Relaxed surfaces of Hf4NiRh (F-43m)

Miller indices refer to the conventional cell with roughly a = 12.2 Å. A slab's termination, or an adsorbate's site, needn't be the most stable one. Unless it was free, the lattice is the bulk crystal's, which may come from another functional.

A (331) slab (48 Hf, 12 Ni and 12 Rh atoms), relaxed in r2SCAN with the first 30 atoms held:
72
Lattice="8.576 0 0 4.288 18.691 0 0 0 23.3181" pbc="T T F"
Ni 8.576 0.82 10.09
Hf 8.576 8.102 10.211
Rh 4.288 1.626 10.253
Rh 4.288 14.093 10.282
Hf 4.288 6.553 10.576
Hf 4.288 16.963 10.593
Ni 8.576 13.445 10.788
Hf 8.576 3.702 11.248
Rh 2.844 3.945 11.19
Rh 5.732 3.945 11.19
Hf 6.904 15.356 11.189
Hf 10.248 15.356 11.189
Hf 8.576 10.941 11.476
Hf 2.616 9.237 11.661
Hf 5.96 9.237 11.661
Hf 1.883 1.296 11.815
Hf 6.693 1.296 11.815
Hf 5.886 12.422 11.956
Hf 11.266 12.422 11.956
Hf 1.598 6.269 12.285
Hf 6.978 6.269 12.285
Hf 8.576 18.041 12.274
Ni 6.076 17.461 12.41
Ni 11.076 17.461 12.41
Ni 4.288 7.706 12.873
Rh 8.576 8.512 13.036
Hf 4.288 14.989 12.993
Rh 4.288 2.289 13.065
Hf 4.288 5.158 13.376
Hf 8.576 13.439 13.358
Rh 8.576 7.633 7.792
Hf 4.288 18.375 7.939
Hf 8.576 10.282 7.986
Ni 4.288 6.437 8.171
Hf 8.576 15.631 8.42
Hf 2.618 8.449 8.538
Hf 5.958 8.449 8.538
Rh 5.922 15.894 8.71
Rh 11.23 15.894 8.71
Hf 1.598 2.36 8.844
Hf 6.978 2.36 8.844
Hf 4.288 3.926 8.823
Hf 6.743 13.152 9.039
Hf 10.409 13.152 9.039
Hf 1.631 5.465 9.156
Hf 6.945 5.465 9.156
Hf 7.006 18.143 9.44
Hf 10.146 18.143 9.44
Hf 4.288 11.077 9.525
Ni 6.763 10.645 9.62
Ni 10.389 10.645 9.62
Ni 8.576 1.674 13.617
Rh 6.968 10.915 13.768
Rh 10.184 10.915 13.768
Hf 1.65 3.531 14.026
Hf 6.926 3.531 14.026
Hf 4.288 10.676 13.989
Hf 4.288 17.909 14.117
Hf 6.954 16.134 14.41
Hf 10.198 16.134 14.41
Hf 2.367 8.214 14.546
Hf 6.209 8.214 14.546
Hf 2.714 0.667 14.756
Hf 5.862 0.667 14.756
Ni 2.472 5.672 15.018
Ni 6.104 5.672 15.018
Hf 8.576 6.093 15.003
Hf 5.916 13.197 15.049
Hf 11.236 13.197 15.049
Hf 4.288 3.207 15.541
Rh 4.288 15.266 15.459
Ni 8.576 14.381 15.558

A (331) slab (48 Hf, 12 Ni and 12 Rh atoms), relaxed in r2SCAN with the first 45 atoms held:
72
Lattice="8.576 0 0 4.288 18.691 0 0 0 23.3181" pbc="T T F"
Rh 8.576 7.633 6.542
Hf 8.576 10.282 6.736
Hf 4.288 18.375 6.689
Ni 4.288 6.437 6.921
Hf 8.576 15.631 7.17
Hf 2.618 8.449 7.288
Hf 5.958 8.449 7.288
Rh 5.922 15.894 7.46
Rh 11.23 15.894 7.46
Hf 1.598 2.36 7.594
Hf 6.978 2.36 7.594
Hf 4.288 3.926 7.573
Hf 6.743 13.152 7.789
Hf 10.409 13.152 7.789
Hf 1.631 5.465 7.906
Hf 6.945 5.465 7.906
Hf 7.006 18.143 8.19
Hf 10.146 18.143 8.19
Hf 4.288 11.077 8.275
Ni 6.763 10.645 8.37
Ni 10.389 10.645 8.37
Ni 8.576 0.82 8.84
Rh 4.288 1.626 9.003
Hf 8.576 8.102 8.961
Rh 4.288 14.093 9.032
Hf 4.288 6.553 9.326
Hf 4.288 16.963 9.343
Ni 8.576 13.445 9.538
Rh 2.844 3.945 9.94
Rh 5.732 3.945 9.94
Hf 6.904 15.356 9.939
Hf 10.248 15.356 9.939
Hf 8.576 3.702 9.998
Hf 8.576 10.941 10.226
Hf 2.616 9.237 10.411
Hf 5.96 9.237 10.411
Hf 1.883 1.296 10.565
Hf 6.693 1.296 10.565
Hf 5.886 12.422 10.706
Hf 11.266 12.422 10.706
Hf 1.598 6.269 11.035
Hf 6.978 6.269 11.035
Hf 8.576 18.041 11.024
Ni 6.076 17.461 11.16
Ni 11.076 17.461 11.16
Rh 8.576 8.43 11.731
Hf 4.288 14.972 11.732
Rh 4.288 2.253 11.759
Ni 4.288 7.786 11.811
Hf 4.288 5.18 12.034
Hf 8.576 13.456 12.151
Ni 8.576 1.671 12.371
Rh 6.974 10.931 12.538
Rh 10.178 10.931 12.538
Hf 4.288 10.675 12.748
Hf 1.656 3.532 12.761
Hf 6.92 3.532 12.761
Hf 4.288 17.904 12.864
Hf 6.95 16.134 13.164
Hf 10.202 16.134 13.164
Hf 2.227 8.267 13.316
Hf 6.349 8.267 13.316
Hf 2.717 0.674 13.501
Hf 5.859 0.674 13.501
Ni 2.481 5.703 13.703
Ni 6.095 5.703 13.703
Hf 8.576 6.018 13.788
Hf 5.908 13.187 13.809
Hf 11.244 13.187 13.809
Hf 4.288 3.234 14.243
Rh 4.288 15.261 14.203
Ni 8.576 14.401 14.339

A (331) slab (48 Hf, 12 Ni and 12 Rh atoms), relaxed in r2SCAN with the first 44 atoms held:
72
Lattice="8.576 0 0 4.288 18.691 0 0 0 23.3181" pbc="T T F"
Hf 4.288 3.207 6.528
Ni 8.576 14.381 6.511
Rh 4.288 15.266 6.61
Ni 2.472 5.672 7.05
Ni 6.104 5.672 7.05
Hf 5.916 13.197 7.019
Hf 11.236 13.197 7.019
Hf 8.576 6.093 7.065
Hf 2.714 0.667 7.312
Hf 5.862 0.667 7.312
Hf 2.367 8.214 7.522
Hf 6.209 8.214 7.522
Hf 6.954 16.134 7.658
Hf 10.198 16.134 7.658
Hf 1.65 3.531 8.042
Hf 6.926 3.531 8.042
Hf 4.288 17.909 7.951
Hf 4.288 10.676 8.079
Rh 6.968 10.915 8.3
Rh 10.184 10.915 8.3
Ni 8.576 1.674 8.451
Hf 4.288 5.158 8.693
Hf 8.576 13.439 8.71
Rh 4.288 2.289 9.003
Rh 8.576 8.512 9.032
Hf 4.288 14.989 9.075
Ni 4.288 7.706 9.195
Ni 6.076 17.461 9.658
Ni 11.076 17.461 9.658
Hf 1.598 6.269 9.783
Hf 6.978 6.269 9.783
Hf 8.576 18.041 9.794
Hf 5.886 12.422 10.112
Hf 11.266 12.422 10.112
Hf 1.883 1.296 10.253
Hf 6.693 1.296 10.253
Hf 2.616 9.237 10.408
Hf 5.96 9.237 10.408
Hf 8.576 10.941 10.592
Hf 8.576 3.702 10.82
Rh 2.844 3.945 10.878
Rh 5.732 3.945 10.878
Hf 6.904 15.356 10.879
Hf 10.248 15.356 10.879
Ni 8.576 13.417 11.352
Hf 4.288 17.025 11.435
Hf 4.288 6.547 11.523
Rh 4.288 1.598 11.762
Hf 8.576 8.058 11.825
Rh 4.288 13.957 11.78
Ni 8.576 0.95 12.036
Ni 6.764 10.629 12.45
Ni 10.388 10.629 12.45
Hf 4.288 11.084 12.535
Hf 7.007 18.138 12.627
Hf 10.145 18.138 12.627
Hf 1.631 5.458 12.911
Hf 6.945 5.458 12.911
Hf 6.725 13.14 13.044
Hf 10.427 13.14 13.044
Hf 1.616 2.378 13.248
Hf 6.96 2.378 13.248
Hf 4.288 3.91 13.227
Rh 5.902 15.88 13.325
Rh 11.25 15.88 13.325
Hf 2.608 8.433 13.531
Hf 5.968 8.433 13.531
Hf 8.576 15.625 13.64
Ni 4.288 6.43 13.919
Hf 8.576 10.253 14.074
Hf 4.288 18.368 14.116
Rh 8.576 7.615 14.262

A (331) slab with F added as an adsorbate (1 F, 48 Hf, 12 Ni and 12 Rh atoms), relaxed in r2SCAN with the first 45 atoms held:
73
Lattice="8.576 0 0 4.288 18.691 0 0 0 23.3181" pbc="T T F"
Rh 8.576 7.633 6.542
Hf 8.576 10.282 6.736
Hf 4.288 18.375 6.689
Ni 4.288 6.437 6.921
Hf 8.576 15.631 7.17
Hf 2.618 8.449 7.288
Hf 5.958 8.449 7.288
Rh 5.922 15.894 7.46
Rh 11.23 15.894 7.46
Hf 1.598 2.36 7.594
Hf 6.978 2.36 7.594
Hf 4.288 3.926 7.573
Hf 6.743 13.152 7.789
Hf 10.409 13.152 7.789
Hf 1.631 5.465 7.906
Hf 6.945 5.465 7.906
Hf 7.006 18.143 8.19
Hf 10.146 18.143 8.19
Hf 4.288 11.077 8.275
Ni 6.763 10.645 8.37
Ni 10.389 10.645 8.37
Ni 8.576 0.82 8.84
Rh 4.288 1.626 9.003
Hf 8.576 8.102 8.961
Rh 4.288 14.093 9.032
Hf 4.288 6.553 9.326
Hf 4.288 16.963 9.343
Ni 8.576 13.445 9.538
Rh 2.844 3.945 9.94
Rh 5.732 3.945 9.94
Hf 6.904 15.356 9.939
Hf 10.248 15.356 9.939
Hf 8.576 3.702 9.998
Hf 8.576 10.941 10.226
Hf 2.616 9.237 10.411
Hf 5.96 9.237 10.411
Hf 1.883 1.296 10.565
Hf 6.693 1.296 10.565
Hf 5.886 12.422 10.706
Hf 11.266 12.422 10.706
Hf 1.598 6.269 11.035
Hf 6.978 6.269 11.035
Hf 8.576 18.041 11.024
Ni 6.076 17.461 11.16
Ni 11.076 17.461 11.16
Rh 8.576 8.419 11.737
Hf 4.288 14.968 11.729
Rh 4.288 2.22 11.756
Ni 4.288 7.784 11.804
Hf 4.288 5.174 12.012
Hf 8.576 13.458 12.15
Ni 8.576 1.655 12.4
Rh 6.972 10.919 12.534
Rh 10.179 10.919 12.534
Hf 1.687 3.528 12.748
Hf 6.888 3.528 12.748
Hf 4.288 10.671 12.748
Hf 4.288 17.894 12.871
Hf 6.945 16.145 13.161
Hf 10.207 16.145 13.161
Hf 2.248 8.243 13.322
Hf 6.328 8.243 13.322
Hf 2.71 0.702 13.478
Hf 5.865 0.702 13.478
Ni 2.512 5.673 13.729
Ni 6.064 5.673 13.729
Hf 8.576 6.002 13.774
Hf 5.908 13.189 13.804
Hf 11.244 13.189 13.804
Rh 4.288 15.255 14.204
Ni 8.576 14.41 14.333
Hf 4.288 3.428 14.352
F 4.287 1.247 14.969

A (331) slab with F added as an adsorbate (1 F, 48 Hf, 12 Ni and 12 Rh atoms), relaxed in r2SCAN with the first 45 atoms held:
73
Lattice="8.576 0 0 4.288 18.691 0 0 0 23.3181" pbc="T T F"
Rh 8.576 7.633 6.542
Hf 8.576 10.282 6.736
Hf 4.288 18.375 6.689
Ni 4.288 6.437 6.921
Hf 8.576 15.631 7.17
Hf 2.618 8.449 7.288
Hf 5.958 8.449 7.288
Rh 5.922 15.894 7.46
Rh 11.23 15.894 7.46
Hf 1.598 2.36 7.594
Hf 6.978 2.36 7.594
Hf 4.288 3.926 7.573
Hf 6.743 13.152 7.789
Hf 10.409 13.152 7.789
Hf 1.631 5.465 7.906
Hf 6.945 5.465 7.906
Hf 7.006 18.143 8.19
Hf 10.146 18.143 8.19
Hf 4.288 11.077 8.275
Ni 6.763 10.645 8.37
Ni 10.389 10.645 8.37
Ni 8.576 0.82 8.84
Rh 4.288 1.626 9.003
Hf 8.576 8.102 8.961
Rh 4.288 14.093 9.032
Hf 4.288 6.553 9.326
Hf 4.288 16.963 9.343
Ni 8.576 13.445 9.538
Rh 2.844 3.945 9.94
Rh 5.732 3.945 9.94
Hf 6.904 15.356 9.939
Hf 10.248 15.356 9.939
Hf 8.576 3.702 9.998
Hf 8.576 10.941 10.226
Hf 2.616 9.237 10.411
Hf 5.96 9.237 10.411
Hf 1.883 1.296 10.565
Hf 6.693 1.296 10.565
Hf 5.886 12.422 10.706
Hf 11.266 12.422 10.706
Hf 1.598 6.269 11.035
Hf 6.978 6.269 11.035
Hf 8.576 18.041 11.024
Ni 6.076 17.461 11.16
Ni 11.076 17.461 11.16
Rh 8.58 8.423 11.732
Hf 4.291 14.995 11.748
Rh 4.295 2.262 11.753
Ni 4.298 7.788 11.813
Hf 4.289 5.184 12.028
Hf 8.579 13.432 12.147
Ni 8.58 1.685 12.374
Rh 6.975 10.939 12.544
Rh 10.18 10.899 12.529
Hf 4.295 10.665 12.743
Hf 1.669 3.545 12.77
Hf 6.927 3.552 12.752
Hf 4.264 17.936 12.896
Hf 6.973 16.127 13.196
Hf 10.211 16.121 13.172
Hf 2.245 8.256 13.323
Hf 6.358 8.269 13.32
Hf 2.812 0.768 13.447
Hf 5.886 0.725 13.495
Ni 2.502 5.696 13.724
Ni 6.088 5.704 13.712
Hf 8.582 6.025 13.791
Hf 5.889 13.202 13.799
Hf 11.208 13.151 13.814
Rh 4.078 15.213 14.232
Hf 4.321 3.343 14.309
Ni 8.471 14.39 14.33
F 6.07 17.776 14.375

A (331) slab with F added as an adsorbate (1 F, 48 Hf, 12 Ni and 12 Rh atoms), relaxed in r2SCAN with the first 44 atoms held:
73
Lattice="8.576 0 0 4.288 18.691 0 0 0 23.3181" pbc="T T F"
Hf 4.288 3.207 6.528
Ni 8.576 14.381 6.511
Rh 4.288 15.266 6.61
Ni 2.472 5.672 7.05
Ni 6.104 5.672 7.05
Hf 5.916 13.197 7.019
Hf 11.236 13.197 7.019
Hf 8.576 6.093 7.065
Hf 2.714 0.667 7.312
Hf 5.862 0.667 7.312
Hf 2.367 8.214 7.522
Hf 6.209 8.214 7.522
Hf 6.954 16.134 7.658
Hf 10.198 16.134 7.658
Hf 1.65 3.531 8.042
Hf 6.926 3.531 8.042
Hf 4.288 17.909 7.951
Hf 4.288 10.676 8.079
Rh 6.968 10.915 8.3
Rh 10.184 10.915 8.3
Ni 8.576 1.674 8.451
Hf 4.288 5.158 8.693
Hf 8.576 13.439 8.71
Rh 4.288 2.289 9.003
Rh 8.576 8.512 9.032
Hf 4.288 14.989 9.075
Ni 4.288 7.706 9.195
Ni 6.076 17.461 9.658
Ni 11.076 17.461 9.658
Hf 1.598 6.269 9.783
Hf 6.978 6.269 9.783
Hf 8.576 18.041 9.794
Hf 5.886 12.422 10.112
Hf 11.266 12.422 10.112
Hf 1.883 1.296 10.253
Hf 6.693 1.296 10.253
Hf 2.616 9.237 10.408
Hf 5.96 9.237 10.408
Hf 8.576 10.941 10.592
Hf 8.576 3.702 10.82
Rh 2.844 3.945 10.878
Rh 5.732 3.945 10.878
Hf 6.904 15.356 10.879
Hf 10.248 15.356 10.879
Ni 8.575 13.425 11.333
Hf 4.288 17.022 11.433
Hf 4.289 6.566 11.535
Rh 4.288 1.58 11.755
Hf 8.579 8.035 11.805
Rh 4.288 13.926 11.812
Ni 8.576 0.939 12.03
Ni 6.759 10.622 12.424
Ni 10.396 10.619 12.424
Hf 4.289 11.163 12.593
Hf 7.007 18.131 12.625
Hf 10.145 18.13 12.624
Hf 1.64 5.433 12.921
Hf 6.939 5.427 12.927
Hf 6.756 13.133 13.041
Hf 10.396 13.131 13.04
Hf 4.287 3.856 13.224
Hf 1.603 2.358 13.26
Hf 6.968 2.353 13.261
Rh 5.901 15.873 13.324
Rh 11.252 15.873 13.323
Hf 5.988 8.447 13.549
Hf 2.598 8.447 13.553
Hf 8.576 15.63 13.649
Ni 4.305 6.32 13.887
Hf 8.579 10.245 14.026
Hf 4.286 18.358 14.116
Rh 8.591 7.569 14.236
F 4.293 9.55 14.349

A (331) slab with F added as an adsorbate (1 F, 48 Hf, 12 Ni and 12 Rh atoms), relaxed in r2SCAN with the first 45 atoms held:
73
Lattice="8.576 0 0 4.288 18.691 0 0 0 23.3181" pbc="T T F"
Rh 8.576 7.633 6.542
Hf 8.576 10.282 6.736
Hf 4.288 18.375 6.689
Ni 4.288 6.437 6.921
Hf 8.576 15.631 7.17
Hf 2.618 8.449 7.288
Hf 5.958 8.449 7.288
Rh 5.922 15.894 7.46
Rh 11.23 15.894 7.46
Hf 1.598 2.36 7.594
Hf 6.978 2.36 7.594
Hf 4.288 3.926 7.573
Hf 6.743 13.152 7.789
Hf 10.409 13.152 7.789
Hf 1.631 5.465 7.906
Hf 6.945 5.465 7.906
Hf 7.006 18.143 8.19
Hf 10.146 18.143 8.19
Hf 4.288 11.077 8.275
Ni 6.763 10.645 8.37
Ni 10.389 10.645 8.37
Ni 8.576 0.82 8.84
Rh 4.288 1.626 9.003
Hf 8.576 8.102 8.961
Rh 4.288 14.093 9.032
Hf 4.288 6.553 9.326
Hf 4.288 16.963 9.343
Ni 8.576 13.445 9.538
Rh 2.844 3.945 9.94
Rh 5.732 3.945 9.94
Hf 6.904 15.356 9.939
Hf 10.248 15.356 9.939
Hf 8.576 3.702 9.998
Hf 8.576 10.941 10.226
Hf 2.616 9.237 10.411
Hf 5.96 9.237 10.411
Hf 1.883 1.296 10.565
Hf 6.693 1.296 10.565
Hf 5.886 12.422 10.706
Hf 11.266 12.422 10.706
Hf 1.598 6.269 11.035
Hf 6.978 6.269 11.035
Hf 8.576 18.041 11.024
Ni 6.076 17.461 11.16
Ni 11.076 17.461 11.16
Rh 4.288 2.186 11.739
Rh 8.576 8.425 11.716
Hf 4.288 14.983 11.732
Ni 4.288 7.752 11.817
Hf 4.288 5.121 12.016
Hf 8.576 13.461 12.154
Ni 8.576 1.704 12.378
Rh 6.972 10.938 12.54
Rh 10.18 10.938 12.54
Hf 4.288 10.678 12.749
Hf 1.677 3.538 12.756
Hf 6.899 3.538 12.756
Hf 4.288 17.935 12.855
Hf 6.947 16.147 13.169
Hf 10.205 16.147 13.169
Hf 2.214 8.287 13.309
Hf 6.361 8.287 13.309
Hf 2.746 0.747 13.457
Hf 5.829 0.746 13.456
Ni 2.512 5.708 13.684
Ni 6.064 5.708 13.684
Hf 8.576 6 13.771
Hf 5.906 13.2 13.806
Hf 11.247 13.2 13.806
Rh 4.289 15.279 14.2
Ni 8.577 14.418 14.338
Hf 4.288 3.463 14.605
F 4.285 3.421 16.503
